Relaxed point defects in GaSiO3 (I41/a)

Each is one defect in a periodic cell, named by the atoms that it adds and removes. Nearby atoms may have rearranged, and its site needn't be the most stable one. Unless it was free, the lattice is the bulk crystal's, which may come from another functional.

One Ga vacancy (Ga15O48Si16, charge +1), loosely relaxed in r2SCAN:
79
Lattice="6.8177 6.8177 -6.7754 6.8177 6.8177 6.7754 6.8177 -6.8177 -6.7754" pbc="T T T"
O 12.333 -0.041 -12.079
O 14.368 1.677 -11.877
Si 12.824 1.374 -11.54
O 12.724 1.46 -9.9
O 9.864 2.004 -9.087
O 11.057 -0.779 -8.887
Ga 11.31 1.028 -8.744
Ga 14.269 2.016 -8.657
O 8.566 4.184 -8.418
Ga 12.76 4.921 -8.387
O 17.148 5.089 -8.249
Si 8.747 2.587 -8.088
O 12.404 1.624 -7.331
O 8.731 -4.025 -7.201
O 14.465 5.282 -7.008
O 9.165 2.318 -6.552
Si 12.284 1.724 -5.726
Si 8.79 -4.196 -5.556
O 15.549 3.253 -5.647
Si 15 4.798 -5.548
O 11.418 5.882 -5.272
O 8.079 -0.099 -5.183
O 11.658 0.297 -5.158
O 11.836 3.169 -5.215
Ga 11.592 7.695 -5.176
O 13.841 1.381 -5.082
Ga 8.228 1.706 -5.129
Ga 6.047 3.05 -5.089
Ga 17.998 5.44 -5.124
O 16.228 5.713 -5.04
O 8.6 -2.7 -4.945
O 6.102 -1.872 -4.905
Si 15.359 1.988 -4.666
Si 7.628 -1.468 -4.506
Si 12.108 4.645 -4.528
O 13.744 4.824 -4.514
O 5.185 4.281 -3.811
O 12.823 8.162 -3.845
O 8.849 2.394 -3.545
O 15.413 2.451 -3.119
O 11.587 4.483 -2.993
O 7.608 -1.349 -2.862
O 6.633 1.858 -2.245
Si 5.298 4.844 -2.245
Si 12.672 8.396 -2.231
Si 8.246 2.147 -2.076
O 6.802 5.415 -1.965
O 11.722 9.693 -1.954
Ga 11.897 2.662 -1.785
O 4.148 1.131 -1.66
Ga 2.37 1.457 -1.655
Ga 15.143 4.492 -1.632
Ga 11.115 5.639 -1.612
O 14.126 8.718 -1.614
Ga 8.805 -0.822 -1.531
O 12.056 7.132 -1.488
O 8.97 0.953 -1.283
O 9.351 5.951 -1.295
Si 5.393 2.023 -1.196
O 4.993 3.624 -1.225
Si 11.672 11.121 -1.222
O 8.385 3.477 -1.109
Si 8.062 5.059 -1.016
O 11.698 4.317 -0.429
O 5.91 1.585 0.287
O 11.816 10.914 0.435
O 7.636 5.482 0.567
Si 11.712 4.118 1.193
O 11.89 2.529 1.378
Ga 7.742 1.83 1.632
O 3.323 1.926 1.681
Ga 9.144 5.831 1.782
Ga 6.437 6.278 1.835
O 9.544 7.581 1.814
O 10.318 4.551 1.861
O 7.671 5.635 3.066
Si 7.665 5.455 4.762
O 6.106 5.212 5.07
O 8.214 6.798 5.384

One Ga vacancy (Ga15O48Si16, charge -3), loosely relaxed in r2SCAN:
79
Lattice="6.8177 6.8177 -6.7754 6.8177 6.8177 6.7754 6.8177 -6.8177 -6.7754" pbc="T T T"
O 12.226 0.097 -12.055
Si 12.74 1.458 -11.421
O 12.759 1.387 -9.774
O 9.998 1.971 -9.118
Ga 11.369 1.012 -8.519
Ga 13.097 4.688 -8.467
O 11.186 -0.783 -8.406
Ga 14.202 2.009 -8.447
O 8.781 4.176 -8.381
Si 8.879 2.574 -8.108
O 8.743 -4.109 -7.224
O 12.56 1.586 -7.176
O 14.672 5.249 -7.141
O 9.262 2.194 -6.614
Si 8.741 -4.183 -5.579
Si 12.291 1.792 -5.554
O 15.582 3.329 -5.569
Si 15.073 4.874 -5.597
O 11.758 3.326 -5.364
Ga 7.95 1.908 -5.258
O 8.15 -0.033 -5.209
O 11.321 5.966 -5.197
Ga 11.566 7.758 -5.161
O 7.447 -5.018 -5.08
O 8.627 -2.653 -5.06
Ga 18.035 5.431 -5.09
O 16.238 5.837 -5.067
O 11.435 0.579 -4.98
O 6.138 -1.812 -4.947
Ga 11.744 -1.291 -4.852
Ga 5.281 2.237 -4.95
O 13.699 1.767 -4.742
O 13.726 4.988 -4.693
Si 7.673 -1.394 -4.603
Si 15.284 2.058 -4.598
Si 12.109 4.706 -4.596
O 12.784 8.242 -3.842
O 4.947 4.424 -3.664
O 8.939 2.348 -3.637
O 15.57 2.537 -3.047
O 11.763 4.471 -3.016
O 7.718 -1.37 -2.936
O 6.752 1.77 -2.188
Si 8.373 2.126 -2.175
Si 5.335 4.863 -2.165
Si 12.752 8.406 -2.211
O 6.905 5.302 -2.135
O 10.547 -1.673 -1.9
Ga 11.717 2.576 -1.944
Ga 15.19 4.321 -1.784
O 14.256 8.761 -1.791
O 11.768 9.638 -1.835
Ga 8.998 -0.826 -1.671
Ga 2.471 1.383 -1.677
O 9.444 5.909 -1.688
Ga 11.221 5.606 -1.623
O 4.248 1.075 -1.549
O 12.239 7.069 -1.501
O 13.123 11.893 -1.494
O 1.479 -0.064 -1.439
O 9.115 0.935 -1.362
Si 5.505 1.997 -1.175
O 8.554 3.441 -1.212
O 5.105 3.575 -1.187
Si 8.192 5.035 -1.168
Si 11.738 11.134 -1.205
O 11.692 4.284 -0.403
O 5.966 1.594 0.347
O 7.744 5.435 0.318
O 11.554 10.998 0.391
Si 11.655 4.234 1.237
O 11.789 2.668 1.637
O 3.243 1.908 1.71
Ga 7.604 2.204 1.693
O 10.322 4.849 1.824
Ga 8.793 5.811 1.761
O 9.283 7.568 1.804
O 7.636 5.423 3.105
Si 7.787 5.368 4.709

One Ga vacancy (Ga15O48Si16, charge -2, atomic moments summing to 0.6 μB), loosely relaxed in r2SCAN:
79
Lattice="6.8177 6.8177 -6.7754 6.8177 6.8177 6.7754 6.8177 -6.8177 -6.7754" pbc="T T T"
O 12.263 0.067 -12.027
Si 12.736 1.465 -11.436
O 12.748 1.436 -9.791
O 9.953 1.927 -9.032
O 11.158 -0.822 -8.664
Ga 11.376 0.973 -8.568
O 8.779 4.193 -8.453
Ga 14.187 2.023 -8.434
Ga 13.071 4.711 -8.448
Si 8.825 2.608 -8.104
O 8.754 -4.091 -7.221
O 12.527 1.529 -7.196
O 14.656 5.284 -7.114
O 9.125 2.33 -6.563
Si 8.741 -4.175 -5.578
Si 12.309 1.747 -5.564
O 15.62 3.329 -5.583
Si 15.085 4.869 -5.59
O 11.808 3.293 -5.364
O 8.069 -0.04 -5.231
Ga 7.986 1.825 -5.208
O 7.427 -4.992 -5.105
O 8.631 -2.642 -5.051
Ga 5.427 2.534 -5.055
Ga 18.046 5.437 -5.084
O 16.269 5.821 -5.069
O 11.338 5.927 -5.138
Ga 11.532 7.723 -5.131
O 11.436 0.556 -4.97
O 6.118 -1.86 -4.902
O 13.758 1.688 -4.827
Ga 11.884 -1.287 -4.748
O 13.758 4.955 -4.659
Si 7.649 -1.415 -4.586
Si 15.314 2.059 -4.609
Si 12.141 4.662 -4.566
O 5.053 4.284 -3.761
O 12.758 8.247 -3.83
O 8.796 2.408 -3.647
O 15.55 2.553 -3.054
O 11.808 4.407 -2.985
O 7.72 -1.349 -2.928
Si 5.36 4.806 -2.24
O 6.908 5.289 -2.166
Si 12.715 8.394 -2.2
O 6.733 1.746 -2.14
Si 8.338 2.14 -2.15
O 10.522 -1.681 -1.765
Ga 15.21 4.353 -1.777
O 11.708 9.609 -1.815
Ga 2.439 1.393 -1.68
Ga 11.944 2.603 -1.737
Ga 11.219 5.584 -1.656
O 9.45 5.907 -1.741
O 14.198 8.795 -1.746
Ga 8.98 -0.806 -1.647
O 4.217 1.076 -1.592
O 12.231 7.046 -1.498
O 13.113 11.856 -1.542
O 9.163 0.959 -1.42
Si 5.463 1.983 -1.161
O 8.55 3.458 -1.208
O 5.087 3.572 -1.216
Si 8.199 5.056 -1.19
Si 11.742 11.102 -1.196
O 11.701 4.283 -0.397
O 7.766 5.51 0.287
O 5.895 1.595 0.366
O 11.67 10.947 0.434
Si 11.633 4.215 1.248
O 11.744 2.635 1.597
O 3.218 1.888 1.727
Ga 7.512 2.281 1.713
Ga 8.816 5.865 1.74
O 10.3 4.839 1.813
O 9.395 7.601 1.847
O 7.616 5.498 3.067
Si 7.772 5.39 4.672
O 8.259 6.765 5.335

One Si vacancy (Ga16O48Si15, charge -2), loosely relaxed in r2SCAN:
79
Lattice="6.8177 6.8177 -6.7754 6.8177 6.8177 6.7754 6.8177 -6.8177 -6.7754" pbc="T T T"
O 12.305 0.098 -12.091
Si 12.754 1.479 -11.431
O 12.772 1.391 -9.805
O 17.166 4.71 -8.586
O 11.255 -0.891 -8.502
Ga 14.517 1.762 -8.501
Ga 11.62 0.88 -8.401
O 10.151 1.903 -8.445
Ga 12.608 4.642 -8.092
Si 8.736 2.437 -7.958
O 12.955 1.456 -7.255
O 8.929 -4.37 -7.172
O 14.549 5.135 -7.082
O 8.671 2.592 -6.324
O 11.924 3.738 -5.755
Ga 12.31 1.915 -5.587
Si 8.792 -4.215 -5.542
Si 15.048 4.929 -5.532
O 8.584 -2.633 -5.289
O 10.918 0.834 -5.324
O 15.552 3.394 -5.304
O 16.254 5.938 -5.208
O 7.463 -5.002 -5.077
O 6.078 -1.804 -5.099
O 8.015 -0.072 -5.063
Ga 9.212 1.25 -5.106
Ga 18.018 5.537 -5.114
Ga 8.395 4.215 -4.999
Ga 11.614 7.922 -4.988
O 11.293 6.149 -4.882
Si 7.587 -1.531 -4.605
Si 12.185 4.841 -4.606
O 13.774 5.246 -4.573
Si 15.195 2.013 -4.491
O 13.6 1.91 -4.288
O 4.829 4.32 -3.771
O 12.917 8.435 -3.769
O 8.716 2.439 -3.723
O 11.771 4.26 -3.116
O 7.608 -1.719 -2.99
Si 8.335 1.928 -2.218
Si 5.264 4.659 -2.233
O 6.872 4.89 -2.22
O 6.733 1.598 -2.136
Si 12.85 8.232 -2.145
O 9.175 0.629 -1.811
Ga 12.565 2.777 -1.825
Ga 15.22 3.896 -1.75
Ga 11.106 5.426 -1.788
O 9.331 5.665 -1.839
O 15.237 10.692 -1.825
Ga 8.832 -1.157 -1.747
O 12.102 6.896 -1.744
Ga 2.562 1.045 -1.564
O 14.377 8.215 -1.616
O 12.949 11.972 -1.628
O 12.04 9.488 -1.536
O 4.341 0.742 -1.419
O 4.911 3.344 -1.34
O 1.571 -0.39 -1.244
O 8.61 3.174 -1.21
Si 8.156 4.756 -1.215
Si 11.72 11.032 -1.186
Si 5.484 1.831 -1.13
O 11.638 4.198 -0.493
O 7.719 5.18 0.257
O 5.963 1.662 0.424
O 11.642 11.012 0.454
Si 11.597 4.211 1.155
O 9.075 7.622 1.504
O 11.759 2.662 1.62
Ga 8.725 5.823 1.632
Ga 7.706 2.234 1.704
O 10.275 4.881 1.706
Ga 11.882 9.347 1.714
O 3.279 2.035 1.946
O 7.692 5.576 3.088
O 9.023 9.022 3.792
Si 7.67 5.287 4.648

One O vacancy (Ga16O47Si16, charge +4, atomic moments summing to 1.2 μB), loosely relaxed in r2SCAN:
79
Lattice="6.8177 6.8177 -6.7754 6.8177 6.8177 6.7754 6.8177 -6.8177 -6.7754" pbc="T T T"
O 12.304 -0.077 -11.941
Si 12.679 1.382 -11.466
O 12.765 1.507 -9.825
Ga 14.394 2.119 -8.622
O 17.144 4.823 -8.565
O 11.198 -0.834 -8.543
Ga 11.56 0.932 -8.498
O 10.199 2.06 -8.343
Ga 12.614 5.232 -8.186
Si 8.763 2.612 -7.982
O 8.947 -4.247 -7.279
O 12.822 1.532 -7.181
O 14.541 5.419 -7.146
O 8.635 2.711 -6.327
O 15.431 3.336 -5.651
Si 8.745 -4.34 -5.642
Si 12.371 1.739 -5.639
Si 14.977 4.913 -5.646
O 7.319 -4.964 -5.262
O 11.088 0.817 -5.254
O 11.623 3.239 -5.335
O 11.144 5.818 -5.187
O 8.677 -2.755 -5.129
Ga 9.776 2.065 -5.071
Ga 5.279 2.441 -5.105
Ga 7.871 4.508 -5.124
Ga 17.95 5.387 -5.07
O 16.179 5.804 -5.082
Ga 11.433 7.587 -5.103
O 9.959 8.554 -4.967
O 6.084 -2.077 -4.905
O 13.627 4.921 -4.701
O 13.645 1.667 -4.64
Si 15.228 2.09 -4.65
Si 12.038 4.65 -4.57
Si 7.541 -1.992 -4.348
O 12.766 8.042 -3.823
O 4.884 4.219 -3.709
O 8.853 2.668 -3.644
O 7.786 -1.125 -3.087
O 15.661 2.49 -3.089
O 11.649 4.436 -2.976
Si 5.284 4.738 -2.213
O 6.872 5.163 -2.169
Si 12.832 8.271 -2.157
O 6.896 1.689 -2.079
Si 8.472 2.149 -2.134
Ga 2.645 1.218 -1.778
Ga 14.903 3.702 -1.811
O 14.39 8.497 -1.81
O 11.965 9.579 -1.816
O 15.367 10.936 -1.759
O 4.405 0.92 -1.701
O 9.407 0.937 -1.67
Ga 12.467 3.197 -1.718
Ga 9.005 -0.821 -1.64
Ga 11.063 5.677 -1.609
O 9.314 5.99 -1.531
O 12.256 6.969 -1.447
Si 5.57 1.911 -1.188
O 5.131 3.474 -1.168
Si 8.117 4.987 -1.156
Si 11.695 11.065 -1.222
O 8.599 3.432 -1.122
O 11.608 4.284 -0.403
O 5.866 1.425 0.381
O 7.667 5.403 0.396
O 11.666 10.935 0.421
Si 11.53 4.056 1.236
O 11.609 2.484 1.518
Ga 7.099 2.146 1.712
Ga 6.51 4.571 1.709
Ga 8.955 5.967 1.696
O 9.377 7.696 1.734
O 10.273 4.789 1.831
O 7.607 5.511 2.961
Si 7.644 5.393 4.632
O 6.127 5.196 5.116
O 8.294 6.732 5.197

One O vacancy (Ga16O47Si16, charge -2), loosely relaxed in r2SCAN:
79
Lattice="6.8177 6.8177 -6.7754 6.8177 6.8177 6.7754 6.8177 -6.8177 -6.7754" pbc="T T T"
O 12.216 0.127 -11.976
O 14.351 1.701 -11.711
Si 12.788 1.466 -11.34
O 12.719 1.402 -9.701
O 10.069 1.978 -8.485
Ga 12.995 4.628 -8.529
O 17.14 4.837 -8.466
O 11.115 -0.869 -8.445
Ga 11.471 0.896 -8.389
Ga 14.237 2.131 -8.403
O 8.494 4.068 -8.414
Si 8.728 2.558 -7.871
O 8.778 -4.312 -7.159
O 14.521 5.313 -7.127
O 12.651 1.423 -7.04
O 8.749 2.654 -6.24
O 11.957 3.538 -5.607
Si 14.978 4.924 -5.603
Si 8.787 -4.261 -5.516
Si 12.208 1.918 -5.534
O 15.328 3.33 -5.537
O 8.334 -0.082 -5.262
O 6.214 -1.678 -5.158
Ga 7.899 4.281 -5.214
O 16.252 5.806 -5.197
O 8.611 -2.71 -5.111
Ga 18.026 5.467 -5.103
O 11.23 6.023 -5.064
Ga 11.601 7.782 -5.088
O 10.92 1.161 -5.006
Ga 5.649 2.615 -4.897
Si 7.734 -1.418 -4.661
Ga 9.109 1.494 -4.736
O 13.5 1.7 -4.555
Si 15.102 2.036 -4.575
Si 12.134 4.792 -4.592
O 13.724 5.198 -4.598
O 12.878 8.214 -3.791
O 4.863 4.346 -3.689
O 15.556 2.433 -3.051
O 11.689 4.348 -3.08
O 7.691 -1.38 -3.01
Si 8.386 1.979 -2.439
O 6.775 1.658 -2.222
Si 5.26 4.772 -2.168
O 6.817 5.274 -2.12
Si 12.797 8.275 -2.149
Ga 8.909 -0.903 -1.662
Ga 2.503 1.287 -1.693
Ga 12.268 2.683 -1.707
O 8.657 3.427 -1.724
Ga 14.766 3.98 -1.674
Ga 11.125 5.517 -1.73
O 9.37 5.956 -1.735
O 11.896 9.554 -1.735
O 9.225 0.867 -1.604
O 4.275 0.97 -1.643
O 12.18 6.937 -1.567
O 14.297 8.472 -1.596
Si 8.196 4.942 -1.33
Si 5.527 1.87 -1.205
O 5.134 3.458 -1.216
Si 11.718 11.074 -1.214
O 11.526 4.257 -0.408
O 5.962 1.463 0.319
O 7.9 5.092 0.275
O 11.831 11.062 0.417
Si 11.72 4.281 1.221
Ga 6.207 4.538 1.629
Ga 8.949 5.825 1.645
O 9.13 7.614 1.648
Ga 7.61 2.075 1.688
O 11.944 2.74 1.667
O 3.339 1.991 1.832
O 10.446 4.908 1.94
O 7.687 5.327 2.926
Si 7.662 5.331 4.566
O 6.105 5.165 4.964
O 8.269 6.674 5.15

One O vacancy (Ga16O47Si16, charge -1, atomic moments summing to 0.4 μB), loosely relaxed in r2SCAN:
79
Lattice="6.8177 6.8177 -6.7754 6.8177 6.8177 6.7754 6.8177 -6.8177 -6.7754" pbc="T T T"
O 12.219 0.142 -11.945
O 14.369 1.704 -11.687
Si 12.803 1.481 -11.326
O 12.728 1.448 -9.682
O 10.079 2.025 -8.465
Ga 12.913 4.688 -8.526
O 17.106 4.796 -8.514
O 11.127 -0.84 -8.441
Ga 11.471 0.929 -8.382
Ga 14.29 2.049 -8.378
O 8.407 4.051 -8.345
Si 8.717 2.543 -7.832
O 8.75 -4.327 -7.164
O 14.497 5.264 -7.124
O 12.653 1.431 -7.016
O 8.749 2.641 -6.204
O 11.972 3.574 -5.614
Si 14.987 4.884 -5.606
Si 8.8 -4.265 -5.514
Si 12.207 1.952 -5.518
O 15.351 3.296 -5.528
O 6.217 -1.674 -5.176
O 8.36 -0.099 -5.241
Ga 7.928 4.344 -5.246
O 16.242 5.808 -5.23
O 8.619 -2.712 -5.116
Ga 18.024 5.485 -5.113
Ga 11.678 7.855 -5.083
O 10.93 1.198 -4.961
Ga 5.649 2.648 -4.955
O 11.318 6.092 -5.036
Si 7.732 -1.428 -4.659
Ga 9.107 1.489 -4.717
Si 15.1 2.01 -4.555
Si 12.158 4.814 -4.581
O 13.761 5.174 -4.567
O 13.488 1.729 -4.524
O 12.982 8.351 -3.828
O 4.834 4.368 -3.698
O 11.682 4.341 -3.082
O 7.652 -1.412 -3.005
O 15.58 2.425 -3.038
Si 8.372 1.952 -2.432
O 6.753 1.676 -2.241
Si 5.25 4.789 -2.186
Si 12.84 8.306 -2.183
O 6.818 5.255 -2.121
Ga 8.881 -0.944 -1.666
Ga 2.516 1.259 -1.682
Ga 12.229 2.707 -1.729
O 8.668 3.394 -1.71
Ga 14.868 3.983 -1.684
Ga 11.109 5.531 -1.741
O 12.161 6.954 -1.721
O 11.948 9.578 -1.739
O 9.181 0.833 -1.574
O 9.351 5.93 -1.634
O 14.324 8.411 -1.564
O 4.286 0.959 -1.545
Si 8.172 4.894 -1.301
Si 5.534 1.904 -1.193
O 5.093 3.478 -1.23
Si 11.7 11.091 -1.234
O 11.575 4.259 -0.438
O 6.042 1.566 0.331
O 7.817 4.997 0.302
O 11.794 11.091 0.395
Si 11.729 4.282 1.202
Ga 7.867 1.781 1.632
Ga 5.968 4.798 1.616
O 11.957 2.743 1.653
Ga 8.89 5.746 1.652
O 9.056 7.54 1.679
O 3.37 2.004 1.8
O 10.434 4.895 1.89
O 7.629 5.168 2.907
Si 7.618 5.298 4.548
O 6.052 5.231 4.945
O 8.275 6.655 5.029

One interstitial Ga atom (Ga17O48Si16, charge +1), loosely relaxed in r2SCAN:
81
Lattice="6.8177 6.8177 -6.7754 6.8177 6.8177 6.7754 6.8177 -6.8177 -6.7754" pbc="T T T"
O 14.297 1.423 -11.993
Si 12.779 1.477 -11.427
O 12.899 1.327 -9.794
Ga 14.661 1.778 -8.554
O 10.133 1.984 -8.575
O 17.148 4.821 -8.631
Ga 11.623 1.025 -8.494
O 8.519 4.085 -8.465
Ga 12.692 5.059 -8.506
O 11.314 -0.782 -8.245
Si 8.746 2.546 -8.046
O 8.801 -4.227 -7.221
O 12.804 1.636 -7.18
O 14.49 5.297 -7.188
O 8.677 2.553 -6.395
Ga 10.722 -1.327 -5.926
Si 12.282 1.894 -5.662
Si 8.683 -4.379 -5.587
O 15.296 3.33 -5.59
Si 14.886 4.912 -5.649
O 11.708 3.403 -5.462
O 11.031 0.879 -5.391
O 8.682 -0.382 -5.262
O 18.698 7.156 -5.293
O 6.172 -1.388 -5.218
Ga 8.315 4.301 -5.166
Ga 9.259 1.347 -5.13
Ga 5.202 2.647 -5.063
Ga 17.886 5.585 -5.112
O 16.096 5.822 -5.136
O 11.062 5.926 -5.058
Ga 11.462 7.694 -5.096
O 5.345 -3.88 -4.972
O 8.315 -2.912 -5.015
O 13.58 5.118 -4.702
Si 7.667 -1.489 -4.628
O 13.503 1.646 -4.625
Si 15.085 2.073 -4.587
Si 12.006 4.728 -4.56
O 8.714 2.448 -3.772
O 12.741 8.101 -3.802
O 4.839 4.513 -3.689
O 15.475 2.518 -3.058
O 7.582 -1.333 -3.01
O 11.683 4.363 -2.999
Si 8.366 2.047 -2.217
Si 5.316 4.805 -2.162
Si 12.783 8.262 -2.169
O 6.779 1.678 -2.133
O 6.911 5.144 -2.143
O 9.275 0.81 -1.764
O 4.248 1.019 -1.791
O 14.356 8.447 -1.832
Ga 8.89 -0.957 -1.714
Ga 2.474 1.331 -1.746
Ga 14.892 4.103 -1.713
Ga 11.16 5.554 -1.654
O 11.971 9.579 -1.692
Ga 12.194 2.689 -1.635
O 9.382 5.898 -1.626
O 12.182 6.988 -1.436
O 8.646 3.348 -1.283
Si 5.461 1.888 -1.206
O 5.08 3.485 -1.234
Si 8.201 4.912 -1.178
Si 11.689 11.1 -1.226
O 11.605 4.255 -0.381
O 5.813 1.405 0.314
O 7.793 5.25 0.378
O 11.62 11.094 0.428
Si 11.762 4.394 1.248
Ga 7.526 1.847 1.707
Ga 6.435 4.338 1.729
Ga 8.954 5.906 1.716
O 9.218 7.685 1.731
O 3.24 1.958 1.817
O 10.424 4.93 1.916
O 7.648 5.406 2.967
Si 7.655 5.371 4.617
O 6.12 5.204 5.086
O 8.292 6.695 5.206

One interstitial Ga atom (Ga17O48Si16, charge +3), loosely relaxed in r2SCAN:
81
Lattice="6.8177 6.8177 -6.7754 6.8177 6.8177 6.7754 6.8177 -6.8177 -6.7754" pbc="T T T"
O 14.357 1.657 -11.751
Si 12.803 1.599 -11.29
O 12.817 1.331 -9.68
O 10.036 1.887 -8.59
O 17.063 4.658 -8.649
O 11.108 -0.879 -8.468
Ga 11.513 0.889 -8.426
Ga 14.499 1.666 -8.368
Ga 12.584 5.118 -8.414
Si 8.73 2.489 -7.944
O 14.512 5.207 -7.253
O 8.707 -4.254 -7.16
O 12.669 1.4 -7.057
O 8.81 2.721 -6.341
O 6.379 -1.477 -5.674
O 8.357 -0.127 -5.697
O 11.955 3.539 -5.666
Si 15.012 4.96 -5.705
Si 12.273 1.936 -5.568
Si 8.785 -4.281 -5.481
O 15.459 3.398 -5.452
O 16.227 5.945 -5.354
O 18.805 7.313 -5.335
Ga 18.018 5.702 -5.188
O 8.623 -2.712 -5.099
Ga 9.275 1.437 -5.102
Ga 5.31 2.773 -5.08
O 11.033 1.1 -4.967
Ga 8.451 4.494 -4.982
O 11.211 5.989 -4.989
Ga 11.591 7.758 -5.025
O 5.363 -3.734 -4.768
Si 7.785 -1.395 -4.766
O 13.754 5.261 -4.719
O 13.554 1.749 -4.577
Si 12.195 4.769 -4.619
Si 15.104 2.195 -4.435
O 4.971 4.534 -3.83
O 8.589 2.417 -3.711
O 12.847 8.13 -3.666
O 7.651 -1.125 -3.204
O 11.942 4.231 -3.108
O 15.366 2.688 -2.84
Si 8.258 1.998 -2.169
Si 5.277 4.787 -2.235
O 6.705 1.519 -2.068
O 6.854 5.19 -2.068
Si 12.778 8.179 -2.065
O 9.466 5.675 -1.914
Ga 8.886 -0.999 -1.777
Ga 11.198 5.21 -1.774
O 15.031 10.654 -1.849
O 9.267 0.806 -1.703
Ga 2.406 1.211 -1.705
O 4.169 0.923 -1.513
Ga 11.637 1.807 -1.491
Ga 15.039 4.008 -1.515
O 11.985 9.448 -1.51
O 4.986 3.424 -1.394
O 12.386 6.694 -1.39
O 14.327 8.101 -1.374
Si 11.656 11.05 -1.271
O 8.479 3.295 -1.2
Si 8.219 4.919 -1.222
Si 5.417 1.875 -1.139
Ga 14.123 6.229 -0.575
O 11.572 3.996 -0.419
O 7.981 5.478 0.292
O 5.895 1.584 0.408
O 11.744 11.204 0.361
Si 11.79 4.376 1.144
Ga 6.084 5.056 1.502
Ga 7.79 1.806 1.598
Ga 9.037 6.005 1.737
O 3.331 1.976 1.83
O 10.645 5.234 1.809
O 9.264 7.752 2.218
O 7.69 5.346 2.853
Si 7.565 5.264 4.479
O 5.988 5.156 4.823
O 8.248 6.536 5.176

One interstitial Ga atom (Ga17O48Si16, charge -1), loosely relaxed in r2SCAN:
81
Lattice="6.8177 6.8177 -6.7754 6.8177 6.8177 6.7754 6.8177 -6.8177 -6.7754" pbc="T T T"
Si 12.734 1.445 -11.475
O 12.785 1.263 -9.857
O 10.034 1.839 -8.703
O 11.167 -0.878 -8.646
Ga 11.529 0.896 -8.553
Ga 14.469 1.924 -8.576
O 8.701 4.086 -8.586
Ga 13.171 4.337 -8.568
Si 8.726 2.527 -8.145
Ga 11.466 5.984 -7.416
O 8.844 -4.157 -7.209
O 14.659 5.324 -7.202
O 12.598 1.461 -7.149
O 8.724 2.568 -6.493
Si 15.051 4.938 -5.668
Si 8.808 -4.269 -5.558
Si 12.259 1.838 -5.613
O 15.361 3.337 -5.595
O 11.928 3.452 -5.449
O 19.087 6.921 -5.435
O 8.249 -0.147 -5.329
O 7.411 -4.972 -5.157
O 6.296 -1.909 -5.227
Ga 9.23 1.329 -5.187
Ga 8.44 4.304 -5.197
Ga 18.094 5.459 -5.222
O 16.311 5.784 -5.168
Ga 11.271 7.227 -5.226
O 11.003 1.001 -5.081
O 8.789 -2.728 -5.048
O 10.027 8.554 -4.959
Si 7.761 -1.521 -4.684
O 13.593 1.574 -4.712
O 13.741 5.214 -4.736
Si 15.151 2.056 -4.62
Si 12.331 4.532 -4.293
O 11.188 5.656 -3.995
O 12.625 8.05 -3.97
O 8.697 2.57 -3.868
O 5.062 4.321 -3.868
O 7.661 -1.384 -3.052
O 15.488 2.515 -3.083
O 12.412 3.923 -2.79
O 6.708 1.687 -2.372
Si 8.293 2.098 -2.348
Si 5.351 4.778 -2.324
Si 12.7 8.221 -2.333
O 6.91 5.223 -2.163
O 10.464 -1.835 -1.915
O 9.231 0.879 -1.911
Ga 11.301 5.407 -1.923
O 14.237 8.59 -1.934
O 11.814 9.519 -1.89
Ga 8.956 -0.897 -1.801
O 9.509 5.702 -1.756
O 13.076 11.863 -1.757
O 4.232 1.009 -1.727
Ga 2.412 1.398 -1.721
Ga 15.243 4.416 -1.705
O 12.253 6.904 -1.552
O 1.604 -0.183 -1.512
Ga 12.157 2.365 -1.45
O 5.065 3.496 -1.362
Si 11.736 11.039 -1.351
Si 5.511 1.943 -1.298
O 8.465 3.318 -1.298
Si 8.225 4.936 -1.24
O 11.563 4.153 -0.453
O 5.959 1.504 0.184
O 7.867 5.36 0.302
O 11.688 10.948 0.295
Si 11.704 4.209 1.172
Ga 12.072 9.263 1.545
Ga 7.053 2.257 1.634
Ga 6.2 4.852 1.633
Ga 9.034 5.925 1.639
O 11.737 2.67 1.689
O 9.339 7.707 1.718
O 10.523 4.996 1.891
O 7.734 5.527 2.932
Si 7.775 5.349 4.557
